Relaxed structures from a DFT study of these cases:
- an O vacancy with added 2 H near the interface of amorphous Al2O3 on amorphous InGaZn4O7
- an O vacancy near the interface of amorphous Al2O3 on amorphous InGaZn4O7

They can include metastable forms and reference structures, such as a clean host or a free molecule. Learned potentials proposed many of the starting structures, and made any amorphous part.

A periodic cell (Al52Ga11H2In11O154Zn44, charge +4), relaxed in r2SCAN:
274
Lattice="11 0 0 0 11 0 0 0 25.5228" pbc="T T T"
Al 3.618 1.355 0.045
Zn 3.545 4.371 0.079
Zn 0.555 1.332 0.215
O 5.507 3.902 0.204
O 8.564 7.753 0.189
Al 10.68 4.572 0.376
Zn 2.252 6.954 0.387
Zn 5.098 8.647 0.386
Ga 6.644 0.497 0.522
Zn 10.516 7.901 0.467
O 6.997 9.724 0.585
In 7.562 5.823 0.688
O 3.214 8.833 0.795
Zn 8.613 2.325 1.416
O 6.017 7.201 1.444
O 2.987 5.589 1.464
O 3.915 1.906 1.71
O 10.42 1.573 1.843
O 6.859 1.372 2.13
O 7.76 3.991 2.09
O 0.879 7.598 2.112
In 7.741 8.454 2.131
O 10.848 4.466 2.177
In 5.706 3.198 2.275
Zn 4.466 6.517 2.377
Zn 1.353 5.696 2.599
O 8.716 6.619 2.618
Zn 2.378 8.878 2.617
Zn 10.672 10.893 2.744
Ga 3.046 0.958 3.042
O 9.537 9.355 2.98
O 1.662 10.677 3.006
Zn 0.336 2.768 3.188
O 4.892 4.882 3.333
Zn 10.476 7.66 3.513
In 8.961 4.809 3.647
O 3.797 7.895 3.639
O 6.952 9.576 3.68
Zn 6.31 0.602 3.833
O 4.389 10.976 3.825
O 2.145 2.384 3.911
O 5.437 2.499 4.412
Zn 5.243 8.978 4.426
O 1.961 5.442 4.47
In 3.467 3.845 4.637
Ga 8.661 10.006 4.62
O 10.303 0.168 4.786
O 10.217 3.362 4.757
Zn 5.759 5.774 4.825
O 0.966 8.388 4.856
Zn 1.102 10.338 4.992
O 9.974 6.331 5.082
Zn 2.633 7.269 5.09
O 7.578 5.015 5.287
O 7.665 0.435 5.351
O 6.381 7.395 5.582
Zn 4.285 0.555 5.685
In 0.395 4.838 5.773
Zn 9.392 1.579 5.851
Ga 8.164 6.871 5.89
O 8.938 8.674 5.88
O 4.653 4.683 6.106
O 2.41 0.199 6.174
In 6.437 3.268 6.161
O 4.993 9.749 6.225
In 10.812 7.978 6.58
Zn 1.41 1.691 6.683
O 1.832 3.568 6.722
O 3.278 7.647 6.876
Zn 6.616 10.778 6.864
O 5.391 1.459 7.072
O 8.176 2.45 7.13
Zn 5.307 8.084 7.181
Zn 2.868 9.573 7.35
O 0.602 6.163 7.468
O 10.728 1.451 7.554
O 8.717 6.854 7.738
O 0.895 9.27 7.733
Zn 4.658 5.119 7.987
O 6.235 4.03 8.241
Zn 2.331 6.803 8.302
Zn 9.697 2.846 8.435
Zn 4.189 1.16 8.545
O 6.733 9.702 8.457
Zn 0.083 10.802 8.517
Ga 1.983 3.773 8.568
O 5.614 6.765 8.553
Zn 6.914 2.272 8.7
Zn 7.307 5.63 8.702
Zn 10.306 5.761 8.937
O 3.837 10.279 8.947
In 8.25 8.463 9.039
O 2.65 2.148 9.097
O 8.836 4.508 9.197
O 3.145 5.041 9.222
O 0.4 3.95 9.461
O 9.47 10.079 9.568
O 5.617 1.449 9.962
O 8.561 2.05 10.031
O 2.549 7.505 10.05
Zn 5.659 10.263 10.046
O 1.101 10.839 10.234
O 10.534 7.037 10.394
Zn 5.566 7.295 10.393
O 7.571 7.076 10.459
Ga 8.509 0.319 10.632
In 2.828 9.539 10.642
Ga 8.439 3.763 10.85
In 2.009 1.554 10.949
Zn 3.525 5.168 11.216
Ga 1.165 7.166 11.175
Zn 10.692 9.738 11.184
O 4.778 8.873 11.271
Ga 5.439 2.487 11.422
Zn 0.406 4.345 11.364
O 7.09 10.504 11.374
O 6.719 3.821 11.468
O 9.59 4.817 11.829
Zn 9.025 6.91 11.792
O 3.417 0.318 11.854
O 9.717 0.292 12.034
O 3.861 3.328 12.032
O 4.997 6.173 12.016
O 1.272 8.78 12.057
O 0.732 2.582 12.211
O 1.692 5.646 12.24
O 9.379 8.709 12.558
Zn 6.545 5.301 12.757
Zn 4.927 7.914 12.934
Ga 10.164 1.728 12.959
Zn 7.782 9.7 12.976
O 5.655 1.56 13.214
O 8.699 2.788 13.331
Al 4.213 0.395 13.364
Zn 10.99 8.863 13.595
O 8.087 6.136 13.664
Zn 9.436 4.705 13.787
Zn 4.47 3.19 13.937
Al 1.384 5.957 14.056
O 3.015 7.241 14.119
O 6.454 8.371 14.093
Ga 7.168 2.318 14.229
Zn 1.427 2.652 14.16
O 0.027 7.041 14.171
O 3.206 1.552 14.347
O 6.233 4.021 14.333
O 0.331 4.366 14.326
O 4.246 9.876 14.341
O 0.074 1.309 14.449
O 7.244 10.733 14.631
H 3.543 6.687 14.756
O 1.303 9.73 14.781
Al 7.628 7.289 14.958
Al 2.822 8.874 15
H 3.116 1.334 15.29
Al 5.862 9.755 15.277
Al 0.372 0.038 15.573
O 7.86 1.916 15.918
O 4.205 5.463 15.943
Al 10.787 6.989 15.933
O 9.056 7.887 15.893
O 1.998 3.253 16.025
Al 6.008 4.753 16.006
O 1.431 5.938 15.951
O 9.732 10.482 16.017
Al 8.137 0.205 16.069
O 6.683 6.403 16.134
O 4.892 3.046 16.227
Al 0.432 4.412 16.185
O 9.954 5.511 16.449
O 5.33 0.102 16.557
Al 3.456 3.984 16.612
O 3.131 8.269 16.605
O 6.433 8.882 16.705
O 1.103 0.618 16.949
O 7.457 4.18 16.968
O 0.294 8.305 17.058
Al 9.694 9.061 17.06
O 10.883 3.204 17.303
Al 4.961 1.626 17.368
Al 1.467 2.173 17.544
Al 3.438 6.426 17.467
Al 7.834 2.56 17.607
Al 8.603 5.37 17.575
Al 6.386 7.429 17.785
O 7.695 10.998 17.783
O 3.288 1.653 17.902
Al 1.871 8.63 17.904
Al 6.076 10.184 18.011
O 3.077 4.688 18.114
O 6.242 2.377 18.382
O 5.013 6.454 18.369
O 7.779 6.606 18.52
O 9.105 1.929 18.695
O 2.372 7.151 18.652
O 9.462 9.482 18.726
O 2.213 10.07 18.814
Al 10.434 3.189 19.094
O 9.187 4.549 19.062
O 5.851 8.777 19.062
O 5.074 0.237 19.235
Al 3.254 0.439 19.239
O 1.334 2.813 19.206
Al 9.018 0.209 19.251
Al 2.549 4.124 19.757
Al 5.787 3.147 19.887
O 6.486 4.742 20.082
O 1.08 5.288 20.081
Al 5.18 5.949 20.093
O 0.718 8.434 20.099
Al 9.987 8.519 20.092
O 4.02 3.072 20.21
Al 8.206 5.615 20.174
O 10.679 0.299 20.272
Al 1.969 6.95 20.37
O 9.329 6.995 20.456
Al 1.181 10.159 20.452
O 7.791 10.946 20.533
Al 4.976 8.645 20.607
O 3.567 5.56 20.663
O 2.464 0.401 20.816
Al 6.115 0.371 20.86
O 10.479 3.076 20.943
O 3.259 8.327 20.99
O 5.828 7.178 21.189
O 5.981 2.078 21.253
Al 0.51 4.408 21.476
O 9.483 9.2 21.637
O 5.281 10.024 21.619
Al 10.745 1.477 21.686
Al 4.322 2.601 21.953
O 2.158 3.807 22.01
O 8.389 5.54 22.027
O 1.803 6.632 22.161
Al 9.019 7.301 22.203
Al 8.417 10.52 22.239
O 0.933 10.069 22.368
O 9.237 1.16 22.54
Al 2.346 0.312 22.61
Al 3.277 5.34 22.555
O 3.975 1.116 22.806
Al 2.948 8.069 22.779
O 1.079 1.64 22.927
O 4.712 4.092 22.853
O 6.847 0.301 23.006
O 10.759 4.816 23.022
O 7.624 7.931 23.018
Al 5.965 7.222 23.11
O 4.198 6.833 23.17
O 10.43 7.505 23.279
O 7.533 3.386 23.427
Al 8.925 4.59 23.387
Al 10.617 9.317 23.419
Al 5.072 10.557 23.4
O 3.248 9.832 23.496
Al 7.889 1.667 23.571
Al 0.798 6.36 23.698
Al 1.638 3.272 23.785
O 8.97 9.954 23.903
Al 6.034 4.227 24.048
O 2.264 5.083 24.106
O 5.743 8.874 24.088
O 6.541 5.886 24.226
O 1.922 7.858 24.253
Al 7.708 8.891 24.563
O 3.043 2.737 24.728
Al 2.121 9.567 25.039
O 5.047 0.411 25.105
O 0.41 3.16 25.135
O 0.297 9.541 25.124
O 9.062 4.72 25.17
O 8.016 1.473 25.294
O 2.175 0.326 25.503
O 0.333 6.145 25.463

A periodic cell (Al52Ga11H2In11O154Zn44, charge +2), relaxed in r2SCAN:
274
Lattice="11 0 0 0 11 0 0 0 25.5228" pbc="T T T"
Al 3.634 1.335 0.024
Zn 3.534 4.329 0.073
Zn 0.576 1.319 0.211
O 5.481 3.811 0.201
O 8.605 7.764 0.211
Al 10.699 4.551 0.352
Zn 2.278 6.938 0.374
Zn 5.116 8.641 0.406
Ga 6.658 0.494 0.525
Zn 10.547 7.877 0.505
O 7.035 9.726 0.583
In 7.606 5.828 0.709
O 3.227 8.818 0.797
Zn 8.623 2.311 1.432
O 3 5.571 1.444
O 6.026 7.201 1.452
O 3.929 1.872 1.687
O 10.433 1.553 1.827
O 6.874 1.353 2.137
O 7.755 3.974 2.08
O 10.862 4.447 2.143
O 0.882 7.587 2.117
In 7.751 8.452 2.143
In 5.701 3.177 2.288
Zn 4.473 6.503 2.381
Zn 1.354 5.68 2.574
O 8.689 6.586 2.583
Zn 2.386 8.876 2.623
Zn 10.688 10.88 2.749
Ga 3.057 0.948 3.035
O 9.549 9.341 2.975
O 1.67 10.668 3.004
Zn 0.327 2.761 3.179
O 4.875 4.865 3.329
Zn 10.496 7.667 3.544
O 3.81 7.895 3.628
In 8.927 4.806 3.655
O 6.96 9.58 3.68
O 2.153 2.402 3.823
O 4.392 10.97 3.826
Zn 6.313 0.603 3.86
O 5.469 2.489 4.398
O 1.948 5.471 4.443
Zn 5.267 8.946 4.464
In 3.417 3.841 4.649
Ga 8.665 10.017 4.617
O 10.184 3.363 4.716
O 10.3 0.17 4.771
Zn 5.74 5.759 4.83
O 0.953 8.407 4.861
O 9.942 6.328 5.041
Zn 1.099 10.367 5.026
Zn 2.626 7.293 5.081
O 7.558 5.013 5.293
O 7.681 0.434 5.373
O 6.351 7.386 5.592
Zn 4.305 0.535 5.697
In 0.363 4.848 5.726
O 8.929 8.659 5.843
Zn 9.415 1.58 5.887
Ga 8.133 6.873 5.92
O 4.636 4.663 6.078
O 2.431 0.201 6.172
In 6.436 3.246 6.176
O 5.051 9.763 6.23
O 1.808 3.566 6.598
In 10.783 8.017 6.59
O 3.284 7.717 6.839
Zn 1.499 1.645 6.925
Zn 6.659 10.772 6.922
O 5.413 1.447 7.055
O 8.18 2.458 7.157
Zn 5.375 8.148 7.27
O 0.554 6.188 7.408
Zn 2.862 9.601 7.383
O 10.703 1.473 7.548
O 0.856 9.351 7.7
O 8.665 6.871 7.752
Zn 4.653 5.151 7.934
O 6.207 4.048 8.216
Zn 2.284 6.879 8.219
Ga 1.928 3.827 8.442
O 6.759 9.562 8.441
Zn 9.686 2.86 8.49
Zn 4.236 1.203 8.569
O 5.536 6.766 8.602
Zn 0.056 10.852 8.574
O 2.565 2.139 8.845
Zn 6.944 2.34 8.76
Zn 7.245 5.66 8.787
Zn 10.195 5.765 8.856
O 3.047 5.138 9.021
O 3.849 10.307 8.959
O 8.758 4.502 9.247
In 8.36 8.46 9.22
O 0.343 3.993 9.335
O 9.455 10.205 9.637
O 5.654 1.452 9.954
O 2.418 7.612 9.96
Zn 5.632 10.195 10.024
O 8.548 2.082 10.111
O 1.148 0.03 10.222
O 10.309 7.211 10.172
O 7.484 7.038 10.498
Zn 5.52 7.303 10.464
In 2.802 9.617 10.692
Ga 8.445 0.372 10.761
In 2.159 1.742 10.907
Ga 8.396 3.792 10.948
Zn 3.345 5.342 10.95
Ga 0.94 7.32 10.988
Zn 10.718 10.047 11.243
Zn 0.344 4.361 11.272
O 4.695 8.822 11.32
O 7.067 10.375 11.315
Ga 5.381 2.516 11.424
O 3.686 3.317 11.49
O 6.648 3.88 11.465
O 3.432 0.372 11.845
O 9.573 4.934 11.801
Zn 8.95 6.925 11.838
O 1.097 8.886 11.934
O 1.514 5.789 11.965
O 4.829 6.058 12.016
O 0.697 2.644 12.117
O 9.634 0.38 12.188
O 9.254 8.716 12.55
Zn 6.469 5.338 12.8
Ga 10.194 1.867 13.014
Zn 4.542 7.775 13.02
Zn 7.581 9.554 12.977
O 5.694 1.591 13.105
O 8.656 2.894 13.271
Al 4.219 0.521 13.379
Zn 3.645 4.342 13.39
Zn 10.876 8.877 13.559
O 8.05 6.171 13.674
Zn 9.46 4.793 13.776
O 2.752 7.477 13.841
Al 1.518 6.073 13.858
Ga 7.035 2.492 14.142
Zn 1.642 2.85 14.082
O 10.999 7.028 14.099
O 6.231 8.191 14.134
O 0.311 4.447 14.335
O 4.179 9.942 14.276
O 3.212 1.585 14.367
O 6.219 4.145 14.368
O 0.156 1.566 14.498
O 7.106 10.52 14.625
O 1.157 9.864 14.66
Al 2.683 8.972 14.803
H 3.778 2.071 14.992
Al 7.532 7.272 14.987
Al 5.687 9.631 15.277
Al 0.343 0.187 15.523
O 7.73 1.856 15.8
Al 10.643 7.021 15.823
Al 8.04 0.15 15.934
O 1.43 6.028 15.882
O 8.998 7.946 15.855
O 9.689 10.539 15.897
Al 6.019 4.696 16.052
O 1.939 3.309 16.16
Al 0.369 4.352 16.151
O 4.335 5.504 16.245
H 2.061 6.725 16.161
O 4.858 2.995 16.258
O 6.867 6.301 16.296
O 2.976 8.414 16.422
O 9.951 5.524 16.451
O 5.277 0.024 16.584
Al 3.465 3.99 16.591
O 6.293 8.772 16.734
O 7.441 4.061 17.042
O 0.257 8.268 16.999
Al 9.719 9.142 16.98
O 0.91 0.582 17.053
Al 4.876 1.572 17.315
O 10.796 3.175 17.291
Al 1.434 2.137 17.544
Al 7.775 2.398 17.543
Al 8.558 5.326 17.553
O 7.694 10.95 17.698
Al 3.675 6.219 17.79
Al 1.881 8.63 17.774
O 3.234 1.562 17.935
Al 6.487 7.406 17.89
Al 6.069 10.133 17.985
O 3.171 4.561 18.221
O 6.197 2.23 18.378
O 5.158 6.475 18.633
O 7.856 6.567 18.621
O 2.447 7.16 18.586
O 9.056 1.881 18.691
O 9.487 9.453 18.687
O 2.17 9.998 18.814
Al 10.389 3.144 19.06
O 9.223 4.528 19.054
O 6.044 8.778 19.149
Al 9.026 0.165 19.222
Al 3.234 0.342 19.225
O 1.289 2.798 19.208
O 5.037 0.106 19.263
Al 2.554 4.027 19.835
Al 5.804 3.054 19.863
Al 9.988 8.441 20.044
O 6.546 4.624 20.144
O 1.135 5.3 20.062
O 0.724 8.383 20.125
Al 8.284 5.555 20.185
O 10.672 0.27 20.276
O 4.042 2.99 20.264
Al 5.288 5.848 20.289
Al 1.983 6.959 20.34
Al 1.157 10.12 20.434
O 9.465 6.886 20.501
O 7.801 10.929 20.512
Al 5.065 8.582 20.622
O 3.631 5.497 20.712
O 2.463 0.332 20.812
Al 6.106 0.288 20.782
O 10.453 3.076 20.936
O 3.333 8.266 20.973
O 6.022 1.985 21.244
O 5.907 7.139 21.294
Al 0.476 4.434 21.43
O 9.414 9.133 21.569
O 5.34 9.964 21.648
Al 10.748 1.474 21.66
Al 4.414 2.526 21.971
O 2.116 3.807 21.968
O 8.361 5.533 22.047
O 1.834 6.627 22.149
Al 9.039 7.297 22.205
Al 8.438 10.5 22.213
O 0.929 10.031 22.374
O 9.251 1.143 22.529
Al 2.355 0.269 22.596
Al 3.281 5.305 22.553
O 3.994 1.063 22.813
Al 2.986 8.03 22.768
O 1.094 1.611 22.892
O 4.733 4.037 22.867
O 10.752 4.828 22.997
O 6.891 0.246 23.066
O 7.665 7.876 23.1
O 4.219 6.786 23.202
Al 5.995 7.194 23.182
O 10.456 7.503 23.279
O 7.544 3.354 23.438
Al 8.925 4.577 23.384
Al 5.111 10.521 23.404
Al 10.662 9.291 23.458
O 3.267 9.792 23.483
Al 7.916 1.632 23.58
Al 1.635 3.24 23.739
Al 0.813 6.347 23.681
O 9.026 9.935 23.877
Al 6.044 4.181 24.078
O 2.263 5.045 24.084
O 5.757 8.844 24.113
O 1.945 7.835 24.245
O 6.542 5.839 24.287
Al 7.758 8.896 24.579
O 3.029 2.705 24.703
Al 2.15 9.542 25.032
O 5.062 0.38 25.107
O 0.402 3.134 25.09
O 9.078 4.713 25.162
O 0.33 9.514 25.151
O 8.046 1.458 25.305
O 0.357 6.125 25.45
O 2.19 0.305 25.474

A periodic cell (Al52Ga11H2In11O154Zn44, charge +2), relaxed in r2SCAN:
274
Lattice="11 0 0 0 11 0 0 0 25.5228" pbc="T T T"
O 2.187 0.335 0
Al 3.631 1.365 0.049
Zn 3.581 4.394 0.073
Zn 0.561 1.338 0.21
O 5.529 3.895 0.185
O 8.576 7.77 0.189
Al 10.692 4.591 0.374
Zn 2.272 6.959 0.364
Zn 5.099 8.655 0.393
Ga 6.652 0.51 0.526
Zn 10.528 7.915 0.468
O 7.007 9.739 0.597
In 7.574 5.83 0.674
O 3.216 8.845 0.796
Zn 8.626 2.32 1.432
O 6.017 7.209 1.439
O 2.996 5.606 1.456
O 3.957 1.891 1.709
O 10.428 1.567 1.839
O 6.88 1.368 2.138
O 7.767 3.991 2.072
O 0.873 7.611 2.109
In 7.744 8.455 2.134
O 10.854 4.481 2.166
In 5.717 3.198 2.276
Zn 4.473 6.524 2.384
Zn 1.358 5.712 2.588
O 8.699 6.606 2.584
Zn 2.377 8.885 2.621
Zn 10.682 10.894 2.759
Ga 3.056 0.958 3.035
O 9.54 9.354 2.976
O 1.667 10.68 3.017
Zn 0.334 2.778 3.178
O 4.887 4.879 3.321
Zn 10.486 7.671 3.53
In 8.949 4.818 3.643
O 3.798 7.902 3.634
O 6.953 9.575 3.68
Zn 6.312 0.607 3.848
O 2.157 2.412 3.83
O 4.392 10.976 3.823
O 5.469 2.499 4.393
Zn 5.257 8.956 4.449
O 1.953 5.459 4.456
In 3.441 3.845 4.636
Ga 8.659 10.006 4.622
O 10.195 3.362 4.724
O 10.296 0.163 4.785
Zn 5.753 5.765 4.824
O 0.955 8.396 4.862
Zn 1.093 10.354 5.03
O 9.961 6.326 5.053
Zn 2.626 7.282 5.09
O 7.571 5.014 5.281
O 7.669 0.428 5.363
O 6.367 7.389 5.586
Zn 4.288 0.542 5.688
In 0.376 4.83 5.749
Zn 9.418 1.573 5.883
Ga 8.147 6.862 5.913
O 8.934 8.656 5.859
O 4.65 4.668 6.076
O 2.421 0.199 6.176
In 6.446 3.248 6.162
O 5.007 9.751 6.222
In 10.793 7.977 6.593
O 1.811 3.558 6.655
Zn 1.493 1.643 6.931
O 3.29 7.665 6.858
Zn 6.629 10.77 6.889
O 5.399 1.447 7.051
O 8.186 2.45 7.136
Zn 5.361 8.124 7.241
O 0.569 6.156 7.443
Zn 2.878 9.572 7.355
O 10.706 1.442 7.576
O 8.704 6.841 7.746
O 0.886 9.299 7.699
Zn 4.671 5.142 7.938
O 6.223 4.026 8.21
Zn 2.297 6.839 8.259
O 6.728 9.587 8.415
Zn 9.693 2.836 8.488
Ga 1.948 3.804 8.502
Zn 4.218 1.165 8.555
O 5.597 6.753 8.572
Zn 0.079 10.798 8.564
Zn 6.933 2.303 8.734
Zn 7.29 5.613 8.777
O 2.556 2.095 8.886
Zn 10.255 5.722 8.933
O 3.84 10.275 8.944
O 3.105 5.088 9.078
In 8.298 8.441 9.128
O 8.794 4.459 9.258
O 0.394 3.975 9.44
O 9.482 10.095 9.589
O 5.651 1.395 9.941
O 2.48 7.532 10.012
Zn 5.64 10.201 10.028
O 8.541 2.019 10.058
O 1.126 10.914 10.242
O 10.431 7.106 10.294
Zn 5.566 7.288 10.428
O 7.544 7.03 10.466
Ga 8.482 0.3 10.673
In 2.816 9.562 10.669
In 2.106 1.647 10.909
Ga 8.4 3.705 10.954
Zn 3.438 5.274 11.023
Ga 1.056 7.207 11.105
Zn 10.707 9.844 11.241
O 4.735 8.828 11.284
O 7.121 10.313 11.29
Ga 5.386 2.44 11.418
O 6.629 3.822 11.418
Zn 0.376 4.332 11.398
O 3.686 3.239 11.551
O 3.445 0.325 11.828
O 9.564 4.852 11.815
Zn 8.993 6.872 11.812
O 4.924 6.104 11.962
O 1.201 8.806 12.01
O 9.648 0.263 12.102
O 0.674 2.547 12.134
O 1.637 5.704 12.126
O 9.373 8.635 12.619
Zn 6.449 5.254 12.787
Ga 10.14 1.743 12.974
Zn 4.703 7.827 12.971
Zn 7.737 9.596 12.972
O 5.623 1.552 13.126
O 8.58 2.738 13.136
Al 4.176 0.46 13.388
Zn 3.581 3.941 13.449
O 8.053 6.131 13.637
Zn 0.006 8.786 13.615
Zn 9.337 4.661 13.775
Al 1.738 6.03 14.023
O 3.039 7.361 14.019
Ga 7.03 2.386 14.133
Zn 1.44 2.684 14.127
O 6.348 8.275 14.104
O 0.233 6.971 14.242
O 3.057 1.426 14.339
O 4.221 9.91 14.345
O 0.062 1.297 14.438
O 6.31 4.082 14.368
O 0.05 4.152 14.373
O 7.192 10.633 14.583
O 1.267 9.716 14.808
Al 7.571 7.246 14.941
Al 2.81 8.863 14.953
H 4.081 6.348 15.193
Al 5.801 9.721 15.243
H 3.011 1.288 15.292
Al 0.338 0.04 15.569
O 7.785 1.894 15.808
O 1.696 5.578 15.829
O 9.033 7.873 15.848
Al 10.687 6.994 15.887
Al 8.084 0.188 15.972
Al 6.066 4.668 16.043
O 4.298 5.786 15.968
O 9.676 10.454 15.955
O 1.9 3.084 16.096
Al 0.353 4.269 16.126
Al 3.168 4.296 16.247
O 6.767 6.344 16.209
O 4.762 3.347 16.334
O 5.317 0.193 16.552
O 10.049 5.529 16.554
O 3.093 8.292 16.602
O 6.37 8.9 16.71
O 7.518 4.102 17.029
O 0.257 8.253 17.045
Al 9.674 9.067 17.03
O 0.923 0.527 17.062
Al 4.834 1.797 17.217
O 10.759 3.129 17.307
Al 1.436 2.098 17.543
Al 3.492 6.538 17.549
Al 7.787 2.418 17.561
Al 8.641 5.32 17.612
O 7.694 0.065 17.733
Al 6.445 7.454 17.815
O 3.238 1.547 17.895
Al 1.833 8.658 17.859
O 3.094 4.792 17.958
Al 6.051 10.256 17.995
O 6.169 2.321 18.328
O 5.044 6.541 18.442
O 7.815 6.586 18.541
O 2.35 7.214 18.671
O 9.44 9.486 18.707
O 9.032 1.944 18.764
O 2.194 10.04 18.843
O 1.335 2.884 19.15
Al 10.405 3.176 19.082
O 9.247 4.583 19.133
O 5.971 8.822 19.085
Al 9.003 0.217 19.245
Al 3.27 0.391 19.233
O 5.052 0.152 19.319
Al 2.576 4.192 19.56
Al 5.769 3.14 19.824
O 4.001 3.136 20.134
O 6.5 4.728 20.081
O 1.141 5.3 20.094
Al 5.217 5.954 20.125
Al 9.971 8.546 20.096
Al 8.226 5.624 20.186
O 0.697 8.436 20.157
O 10.67 0.288 20.272
Al 1.982 6.979 20.383
Al 1.178 10.162 20.449
O 9.308 7.033 20.477
O 7.782 10.959 20.541
O 3.586 5.592 20.648
Al 5.029 8.669 20.594
O 2.449 0.422 20.808
Al 6.093 0.378 20.857
O 10.529 3.046 20.941
O 3.298 8.352 20.993
O 5.922 2.089 21.215
O 5.86 7.191 21.21
Al 0.599 4.349 21.45
Al 10.758 1.456 21.693
O 9.482 9.227 21.654
O 5.321 10.011 21.666
Al 4.239 2.655 21.896
O 8.411 5.551 22.045
O 2.232 3.768 22.066
O 1.838 6.65 22.167
Al 9.025 7.312 22.216
Al 8.406 10.54 22.242
O 0.933 10.095 22.376
O 9.246 1.169 22.549
Al 3.302 5.356 22.546
Al 2.353 0.332 22.602
O 3.965 1.155 22.792
O 4.733 4.113 22.832
Al 2.978 8.091 22.776
O 6.853 0.334 23.023
O 1.077 1.643 22.953
O 10.819 4.8 22.992
O 7.638 7.941 23.041
Al 5.978 7.241 23.119
O 4.216 6.851 23.178
O 10.446 7.515 23.277
O 7.562 3.398 23.417
Al 8.979 4.58 23.366
Al 10.614 9.334 23.411
Al 5.082 10.583 23.404
O 3.258 9.859 23.5
Al 7.904 1.682 23.58
Al 0.819 6.371 23.683
Al 1.652 3.288 23.805
O 8.97 9.974 23.912
Al 6.053 4.233 24.024
O 2.29 5.111 24.116
O 5.755 8.889 24.106
O 6.538 5.897 24.233
O 1.936 7.883 24.245
Al 7.714 8.909 24.575
O 3.044 2.754 24.76
Al 2.127 9.583 25.036
O 5.057 0.426 25.101
O 0.416 3.174 25.143
O 9.087 4.741 25.146
O 0.302 9.558 25.119
O 8.024 1.49 25.301
O 0.347 6.16 25.449
